Relaxed structures from a DFT study of the aqueous equilibrium [HfF3(OH)(H2O)2] ⇌ [HfF3(OH)2(H2O)]⁻ + H⁺

They can include metastable forms and fragments. Learned potentials proposed many of the starting structures.

A dissolved species (3 F, 5 H, 1 Hf and 3 O atoms, singlet), relaxed in B3LYP-D4 in a continuum of water:
12
pbc="F F F"
Hf -0.484 -0.755 -0.352
F -2.086 -1.726 0.289
F -1.453 0.525 -1.557
F -0.047 -2.08 -1.758
O -0.964 0.918 1.132
O 0.819 -1.352 1.035
O 1.25 0.551 -1.08
H -0.412 1.058 1.918
H -1.282 1.791 0.848
H 1.494 -0.972 1.609
H 1.111 1.396 -1.538
H 2.055 0.645 -0.545

A dissolved species (3 F, 7 H, 1 Hf and 4 O atoms, singlet), relaxed in B3LYP-D4 in a continuum of water:
15
pbc="F F F"
Hf 0.451 0.117 0.839
F -1.016 0.947 1.941
F 2.07 1.223 0.435
F 1.308 -0.013 2.66
O 0.898 -0.469 -1.406
O 0.853 -1.888 0.798
O -0.34 1.906 -0.475
O -1.583 -0.749 0.05
H -1.262 1.875 -0.777
H 0.852 -1.427 -1.556
H -1.58 -1.24 -0.788
H 1.111 -2.275 1.646
H -2.327 -0.127 -0.004
H 0.185 2.178 -1.245
H 0.379 -0.058 -2.117

A dissolved species (3 F, 9 H, 1 Hf and 5 O atoms, singlet), relaxed in B3LYP-D4 in a continuum of water:
18
pbc="F F F"
Hf 0.028 0.103 0.024
F 1.299 0.673 -1.443
F -0.274 1.99 0.711
F -0.009 -0.686 1.883
O 1.625 -1.691 -0.047
O -1.298 1.178 -1.663
O 2.128 0.695 1.091
O -0.938 -1.443 -0.939
O -2.297 0.302 0.692
H 2.453 -1.389 0.363
H -2.238 1.117 -1.425
H -2.715 -0.552 0.886
H 2.59 1.414 0.631
H -0.597 -2.335 -0.781
H 2.023 0.996 2.008
H 1.867 -1.97 -0.945
H -2.422 0.846 1.486
H -1.226 0.75 -2.532

A dissolved species with 12 outer waters (3 F, 29 H, 1 Hf and 15 O atoms, singlet), relaxed in B3LYP-D4 in a continuum of water:
48
pbc="F F F"
Hf -1.352 -0.893 -0.491
F -3.181 -1.553 0.026
F -2.098 -0.027 -2.183
F -0.93 -2.639 -1.401
O -1.791 1.067 0.415
O -0.42 -1.326 1.231
O 0.548 -0.078 -1.26
H -1.325 1.354 1.256
H -2.073 1.89 -0.068
H 0.199 -0.779 1.753
H 0.611 0.816 -1.724
H 1.394 -0.202 -0.746
O 1.449 -3.574 -2.337
H 0.577 -3.226 -2.05
H 1.7 -3.028 -3.098
O 1.062 -3.565 1.815
H 1.785 -3.505 1.152
H 0.449 -2.833 1.557
O -2.37 3.353 -0.849
H -3.208 3.813 -0.692
H -2.336 3.138 -1.814
O 2.038 -2.212 3.988
H 1.736 -2.785 3.236
H 2.963 -2.458 4.139
O 2.794 -0.449 0.145
H 3.573 0.013 -0.2
H 2.982 -1.419 0.045
O 0.736 2.286 -2.394
H 0.664 2.884 -1.613
H -0.118 2.401 -2.865
O -0.546 1.745 2.648
H 0.299 1.232 2.677
H -0.297 2.675 2.757
O 1.655 0.141 2.6
H 2.158 -0.013 1.767
H 1.848 -0.642 3.171
O -1.899 2.353 -3.322
H -2.062 1.421 -3.045
H -2.352 2.475 -4.17
O 0.277 3.858 -0.144
H -0.694 3.803 -0.292
H 0.435 3.283 0.622
O -5.136 0.388 0.339
H -4.464 -0.316 0.238
H -4.617 1.174 0.567
O 2.995 -3.125 -0.161
H 3.84 -3.595 -0.223
H 2.502 -3.322 -1.002

A dissolved species with 12 outer waters (3 F, 29 H, 1 Hf and 15 O atoms, singlet), relaxed in B3LYP-D4 in a continuum of water:
48
pbc="F F F"
Hf -1.58 -0.345 -1.187
F -3.172 -1.386 -0.609
F -2.551 0.776 -2.573
F -1.076 -1.772 -2.512
O -2.168 1.283 0.197
O -0.372 -1.011 0.319
O 0.171 0.844 -1.776
H -1.868 1.251 1.15
H -2.167 2.246 -0.082
H 0.282 -0.451 0.761
H 0.224 1.58 -2.451
H 1.001 0.872 -1.203
O 0.29 2.812 -3.567
H 0.843 3.543 -3.25
H -0.634 3.157 -3.547
O 0.742 -3.144 3.06
H 0.864 -3.409 2.126
H -0.109 -2.645 3.052
O 0.156 -4.209 -2.232
H 0.814 -4.303 -2.937
H -0.292 -3.356 -2.415
O -2.377 3.344 -3.236
H -2.585 2.39 -3.107
H -3.032 3.69 -3.861
O -1.609 -1.681 2.676
H -1.274 -1.544 1.757
H -1.616 -0.764 3.014
O 2.611 -1.095 2.921
H 1.946 -1.815 3.051
H 2.984 -1.281 2.031
O 1.389 1.232 2.373
H 1.827 1.932 2.88
H 1.826 0.379 2.659
O 3.281 -1.619 0.242
H 2.577 -2.311 0.13
H 4.1 -2.002 -0.106
O 2.302 0.933 -0.259
H 1.998 1.155 0.65
H 2.693 0.032 -0.167
O -1.307 1.157 2.723
H -0.318 1.225 2.662
H -1.588 1.883 3.3
O 1.121 -3.256 0.208
H 0.88 -3.727 -0.622
H 0.521 -2.464 0.211
O -2.175 3.834 -0.545
H -1.311 4.242 -0.38
H -2.26 3.8 -1.528

A dissolved species with 12 outer waters (3 F, 33 H, 1 Hf and 17 O atoms, singlet), relaxed in B3LYP-D4 in a continuum of water:
54
pbc="F F F"
Hf 1.006 -0.209 1.17
F 2.294 0.102 -0.389
F 0.718 1.835 1.377
F 0.963 -0.513 3.18
O 2.599 -1.883 1.487
O -0.266 0.36 -0.701
O 3.059 0.675 2.076
O 0.131 -2.02 0.58
O -1.286 0.137 1.82
H 3.421 -1.512 1.843
H -1.118 0.822 -0.546
H -1.874 -0.638 1.621
H 3.587 1.069 1.363
H 0.572 -2.816 0.908
H 2.884 1.409 2.715
H 2.847 -2.409 0.673
H -1.378 0.331 2.783
H -0.472 -0.416 -1.282
O 2.106 -1.492 -2.559
H 1.152 -1.69 -2.616
H 2.162 -0.814 -1.849
O -2.529 -2.133 1.032
H -1.567 -2.269 0.832
H -2.942 -2.032 0.145
O -0.381 3.72 -0.248
H -0.059 3.431 -1.126
H 0.082 3.115 0.371
O -1.079 0.381 -3.96
H -0.776 -0.446 -3.546
H -0.462 1.062 -3.613
O 0.558 2.219 -2.549
H 1.501 2.278 -2.763
H 0.487 1.53 -1.85
O -0.668 -2.001 -1.995
H -0.372 -2.232 -1.076
H -1.648 -2.092 -1.975
O 3.08 -3.308 -0.722
H 2.767 -2.73 -1.463
H 4.011 -3.493 -0.918
O -3.386 0.721 -2.4
H -2.58 0.674 -2.967
H -3.094 1.173 -1.579
O -2.5 1.927 -0.02
H -2.269 1.471 0.816
H -1.872 2.686 -0.085
O 2.022 2.701 3.595
H 1.39 2.643 2.848
H 2.426 3.579 3.52
O -1.081 0.554 4.542
H -0.928 1.482 4.779
H -0.197 0.206 4.294
O -3.407 -1.862 -1.618
H -3.508 -0.919 -1.922
H -4.126 -2.362 -2.033

A dissolved species with 12 outer waters (3 F, 33 H, 1 Hf and 17 O atoms, singlet), relaxed in B3LYP-D4 in a continuum of water:
54
pbc="F F F"
Hf 0.015 0.191 -0.146
F 0.997 1.054 -1.743
F -0.113 2.028 0.761
F 0.351 -0.875 1.591
O 1.562 -1.448 -0.741
O -1.593 1.357 -1.45
O 2.251 0.699 0.622
O -1.079 -1.289 -1.126
O -1.995 0.223 0.988
H 2.441 -1.171 -0.438
H -2.439 0.858 -1.507
H -2.362 -0.68 1.173
H 2.67 1.384 0.051
H -0.981 -2.206 -0.803
H 2.323 1.075 1.53
H 1.651 -1.679 -1.708
H -1.99 0.705 1.855
H -1.316 1.498 -2.382
O -3.589 -0.584 -1.663
H -2.714 -0.994 -1.412
H -4.128 -0.633 -0.859
O 1.731 -2.123 -3.328
H 0.826 -1.846 -3.635
H 2.35 -1.56 -3.817
O 1.606 3.987 1.13
H 0.866 3.349 0.979
H 1.192 4.852 1.273
O -1.935 1.515 3.388
H -1.051 1.188 3.699
H -2.576 1.155 4.019
O -0.825 -1.354 -3.824
H -0.759 -0.411 -4.072
H -0.967 -1.331 -2.84
O 2.499 2.165 2.985
H 2.275 2.977 2.473
H 3.393 2.301 3.334
O -1.124 -3.826 0.147
H -0.342 -3.862 0.753
H -1.289 -4.734 -0.146
O -2.95 -2.269 1.517
H -3.841 -2.415 1.166
H -2.371 -2.892 1.016
O 0.519 0.473 3.955
H 1.218 1.125 3.731
H 0.48 -0.099 3.159
O -0.404 1.452 -3.971
H 0.369 1.421 -3.37
H -0.266 2.211 -4.559
O 3.001 2.834 -1.036
H 2.562 3.427 -0.389
H 2.265 2.436 -1.539
O 0.943 -3.483 1.892
H 0.826 -2.51 1.804
H 1.815 -3.664 1.511

A dissolved species (3 F, 4 H, 1 Hf and 3 O atoms, charge -1, singlet), relaxed in B3LYP-D4 in a continuum of water:
11
pbc="F F F"
Hf -0.257 -0.343 -0.348
F -2.178 0.252 -0.03
F 0 1.366 -1.418
F -0.674 -1.932 0.845
O 1.75 -0.537 -0.015
O -0.442 -1.48 -2.008
O -0.077 0.997 1.589
H 2.25 -0.276 0.769
H -0.351 -1.147 -2.912
H 0.76 1.455 1.769
H -0.78 1.645 1.759

A dissolved species (3 F, 2 H, 1 Hf and 2 O atoms, charge -1, singlet), relaxed in B3LYP-D4 in a continuum of water:
8
pbc="F F F"
Hf -0.287 0.267 -0.027
F -1.882 1.047 -0.952
F -0.195 -1.112 -1.499
F -0.464 1.695 1.39
O -0.483 -1.154 1.391
O 1.591 0.9 -0.409
H -0.431 -2.093 1.165
H 2.151 0.45 -1.058

A dissolved species (3 F, 4 H, 1 Hf and 3 O atoms, charge -1, singlet), relaxed in B3LYP-D4 in a continuum of water:
11
pbc="F F F"
Hf -0.474 0.169 -0.176
F -1.704 0.414 1.411
F 0.871 -0.25 -1.632
F -1.389 -1.605 -0.588
O -1.609 1.369 -1.34
O 0.832 1.508 0.671
O 0.725 -1.369 1.163
H 1.763 1.583 0.427
H -1.402 1.612 -2.253
H 0.761 -2.299 0.884
H 1.627 -1.132 1.433

A dissolved species (3 F, 4 H, 1 Hf and 3 O atoms, charge -1, singlet), relaxed in B3LYP-D4 in a continuum of water:
11
pbc="F F F"
Hf 0.321 -0.565 0.363
F 0.042 0.236 2.201
F 0.539 -1.271 -1.528
F 1.224 -2.169 1.146
O -0.723 1.3 -0.566
O 1.979 0.619 0.078
O -1.617 -1.255 0.362
H -1.664 1.453 -0.379
H 2.342 0.921 -0.765
H -2.161 -1.431 -0.417
H -0.282 2.162 -0.495

A dissolved species (3 F, 6 H, 1 Hf and 4 O atoms, charge -1, singlet), relaxed in B3LYP-D4 in a continuum of water:
14
pbc="F F F"
Hf -0.337 0.328 -0.531
F 0.974 1.727 -1.278
F -2.096 -0.759 -0.439
F 0.352 -0.986 -1.927
O -0.08 -1.631 0.884
O 1.931 -0.016 0.339
O -0.628 1.261 1.271
O -1.605 1.542 -1.617
H 0.66 -2.229 0.692
H -0.887 -2.15 0.731
H 2.398 0.799 0.092
H 2.028 -0.095 1.301
H -0.193 0.996 2.092
H -2.515 1.214 -1.611

A dissolved species (3 F, 4 H, 1 Hf and 3 O atoms, charge -1, singlet), relaxed in B3LYP-D4 in a continuum of water:
11
pbc="F F F"
Hf 0.324 -0.104 0.368
F 1.578 -1.442 -0.522
F -0.999 -1.615 0.642
F 1.599 1.389 -0.122
O 0.997 -0.269 2.267
O -1.173 1.289 0.554
O -0.354 -0.059 -1.901
H 1.603 0.355 2.69
H -2.114 1.071 0.564
H -0.205 -0.852 -2.442
H -1.257 0.239 -2.098

A dissolved species (3 F, 4 H, 1 Hf and 3 O atoms, charge -1, singlet), relaxed in B3LYP-D4 in a continuum of water:
11
pbc="F F F"
Hf -0.47 0.434 0.456
F -1.523 1.273 1.933
F -1.122 1.831 -0.862
F 0.144 -1.071 1.678
O -1.866 -0.861 -0.334
O 1.292 1.433 0.763
O 0.812 -0.503 -1.251
H -1.821 -1.821 -0.234
H 2.206 1.16 0.612
H 0.568 -1.38 -1.59
H 1.78 -0.495 -1.172

A dissolved species (3 F, 4 H, 1 Hf and 3 O atoms, charge -1, singlet), relaxed in B3LYP-D4 in a continuum of water:
11
pbc="F F F"
Hf 0.556 -0.145 -0.506
F 1.886 -1.538 0.168
F -0.519 -1.662 -1.34
F 1.705 0.22 -2.101
O -0.932 1.168 -1.039
O 1.327 1.218 0.809
O -0.73 -0.843 1.326
H -1.713 0.936 -1.559
H 0.89 2.037 1.076
H -0.859 -0.184 2.029
H -1.611 -1.207 1.137

A dissolved species (3 F, 4 H, 1 Hf and 3 O atoms, charge -1, singlet), relaxed in B3LYP-D4 in a continuum of water:
11
pbc="F F F"
Hf -0.28 -0.362 -0.242
F -1.669 1.11 -0.417
F 1.198 -1.641 0.298
F -1.539 -1.288 1.062
O 1.133 0.883 -1.044
O -0.868 -1.41 -1.864
O 0.273 0.751 1.79
H 0.994 1.814 -1.262
H -0.567 -1.242 -2.767
H 1.164 1.135 1.832
H 0.162 0.25 2.614

A dissolved species with 12 outer waters (3 F, 28 H, 1 Hf and 15 O atoms, charge -1, singlet), relaxed in B3LYP-D4 in a continuum of water:
47
pbc="F F F"
Hf -0.122 -0.005 -1.367
F -1.589 -0.135 0.062
F 1.441 -0.159 -2.655
F -0.994 -1.619 -2.284
O -1.12 1.354 -2.499
O 0.863 1.348 -0.177
O 0.96 -1.668 -0.199
H 1.699 1.794 -0.443
H -1.507 1.165 -3.366
H 0.914 -2.634 -0.46
H 1.889 -1.489 0.103
O -1.962 -3.79 -0.96
H -2.19 -3.388 -0.089
H -1.727 -3.014 -1.514
O -0.559 3.51 0.733
H -1.147 3.684 -0.039
H -0.007 2.747 0.425
O -2.497 -2.359 1.383
H -2.357 -1.528 0.885
H -1.692 -2.392 1.942
O -4.373 2.642 0.161
H -4.899 3.337 0.585
H -3.739 2.337 0.859
O 3.993 0.037 -1.68
H 3.123 -0.101 -2.111
H 3.879 -0.362 -0.79
O 0.073 -1.882 2.489
H 0.598 -2.581 2.909
H 0.363 -1.878 1.55
O 1.669 0.562 2.309
H 1.079 -0.174 2.566
H 1.301 0.878 1.443
O -2.393 1.769 1.867
H -2.134 1.002 1.317
H -1.735 2.456 1.597
O 0.71 -4.248 -0.795
H 0.955 -4.796 -0.034
H -0.283 -4.241 -0.808
O -2.291 3.617 -1.466
H -3.081 3.303 -0.972
H -1.898 2.8 -1.863
O 3.263 2.579 -0.932
H 3.661 1.716 -1.209
H 3.768 2.85 -0.151
O 3.363 -0.986 0.836
H 3.832 -1.658 1.352
H 2.898 -0.402 1.491

A dissolved species with 12 outer waters (3 F, 28 H, 1 Hf and 15 O atoms, charge -1, singlet), relaxed in B3LYP-D4 in a continuum of water:
47
pbc="F F F"
Hf -0.367 -0.091 -1.286
F -1.574 0.231 0.31
F 0.754 -0.446 -2.95
F -1.832 -1.246 -2.137
O -1.009 1.709 -2.058
O 1.29 0.599 -0.285
O 0.246 -2.111 -0.457
H 2.189 0.247 -0.46
H -0.597 2.018 -2.889
H -0.457 -2.738 -0.103
H 1.02 -2.177 0.157
O -0.417 -1.322 3.91
H 0.225 -0.819 3.347
H 0.02 -2.168 4.09
O 1.359 0.059 2.382
H 1.676 0.903 2.78
H 1.224 0.28 1.422
O -1.138 3.803 -0.328
H -1.225 4.608 -0.861
H -1.117 3.06 -0.988
O -2.505 -1.59 2.123
H -2.253 -0.897 1.477
H -1.798 -1.533 2.811
O 1.453 3.191 0.533
H 0.56 3.535 0.302
H 1.43 2.257 0.198
O -3.732 1.936 -2.289
H -2.748 1.853 -2.21
H -3.955 2.697 -1.733
O 2.007 2.647 3.14
H 2.942 2.86 3.278
H 1.81 2.938 2.21
O -1.656 -3.664 0.536
H -2.036 -2.987 1.151
H -2.291 -3.706 -0.217
O 0.602 1.836 -4.49
H 1.405 2.366 -4.371
H 0.801 0.981 -4.055
O 3.763 -0.709 -0.642
H 3.456 -1.335 0.051
H 4.53 -0.262 -0.254
O -3.291 -3.443 -1.7
H -3.115 -4.089 -2.4
H -2.781 -2.64 -1.956
O 2.391 -2.194 1.249
H 2.157 -1.471 1.878
H 2.585 -2.978 1.784

A dissolved species with 12 outer waters (3 F, 30 H, 1 Hf and 16 O atoms, charge -1, singlet), relaxed in B3LYP-D4 in a continuum of water:
50
pbc="F F F"
Hf 0.943 -1.15 -0.015
F -0.02 -2.66 -1.047
F 2.388 -2.602 -0.281
F 1.881 -0.118 -1.567
O -0.872 -0.273 -0.68
O 0.406 -1.877 1.812
O 0.632 0.926 1.043
O 2.939 -0.373 1.055
H -1.336 -0.802 -1.342
H -0.31 -1.477 2.352
H 0.002 1.525 0.582
H 1.437 1.474 1.171
H 2.914 -0.644 2.009
H 3.743 -0.808 0.677
O 2.47 -1.455 3.493
H 2.171 -0.847 4.186
H 1.649 -1.69 2.979
O -4.363 -1.336 -0.81
H -3.702 -1.937 -1.228
H -3.884 -0.931 -0.051
O -3.657 2.524 0.034
H -4.122 2.093 -0.73
H -4.242 3.23 0.345
O -1.618 -0.701 3.388
H -1.227 0.071 3.824
H -2.122 -0.333 2.617
O 2.996 2.453 0.868
H 2.652 2.615 -0.041
H 3.303 1.525 0.853
O -4.76 1.088 -2.012
H -4.609 0.167 -1.672
H -4.208 1.158 -2.805
O -2.509 -3.094 -1.943
H -2.45 -2.999 -2.906
H -1.585 -2.969 -1.62
O -2.852 0.048 1.099
H -2.073 -0.059 0.482
H -3.174 0.958 0.92
O 1.719 2.626 -1.638
H 0.789 2.761 -1.364
H 1.785 1.651 -1.719
O 4.934 -1.755 -0.259
H 4.93 -1.138 -1.027
H 4.125 -2.294 -0.393
O 4.474 0.057 -2.33
H 4.774 0.951 -2.104
H 3.521 0.044 -2.088
O -0.973 2.37 -0.746
H -1.877 2.619 -0.46
H -1.031 1.389 -0.912

A dissolved species with 12 outer waters (3 F, 30 H, 1 Hf and 16 O atoms, charge -1, singlet), relaxed in B3LYP-D4 in a continuum of water:
50
pbc="F F F"
Hf -0.544 -0.424 -1.024
F -1.438 -1.966 -2.073
F 0.94 -1.858 -1.208
F 0.32 0.403 -2.692
O -2.45 0.331 -1.54
O -1.301 -1.135 0.806
O -0.646 1.81 -0.378
O 1.245 0.149 0.311
H -2.971 -0.32 -2.03
H -2.238 -0.943 0.957
H -1.292 2.335 -0.908
H 0.2 2.345 -0.39
H 1.12 0.721 1.114
H 1.712 -0.65 0.655
O -1.093 4.143 -3.874
H -1.69 3.715 -3.213
H -1.084 5.082 -3.632
O 2.313 -1.992 1.773
H 1.557 -1.809 2.379
H 2.057 -2.817 1.301
O 1.293 2.853 -3.278
H 0.48 3.356 -3.525
H 0.968 1.938 -3.124
O 1.558 3.29 -0.615
H 1.544 3.243 -1.608
H 1.392 4.22 -0.399
O 1.282 -4.082 0.187
H 1.189 -3.308 -0.416
H 0.407 -4.113 0.64
O 0.061 -1.179 3.115
H -0.514 -1.169 2.297
H -0.443 -1.643 3.8
O -2.608 2.856 -1.985
H -2.721 1.852 -1.915
H -3.379 3.255 -1.554
O 0.943 1.406 2.712
H 0.098 1.905 2.641
H 0.665 0.535 3.074
O -1.261 -3.836 1.273
H -1.295 -2.86 1.095
H -1.289 -3.911 2.238
O -1.568 2.488 2.175
H -1.671 3.452 2.173
H -1.342 2.257 1.246
O -0.738 -4.566 -2.262
H -0.953 -3.61 -2.174
H -0.063 -4.72 -1.581
O 4.737 -2.12 3.065
H 3.853 -2.106 2.623
H 4.66 -2.804 3.747
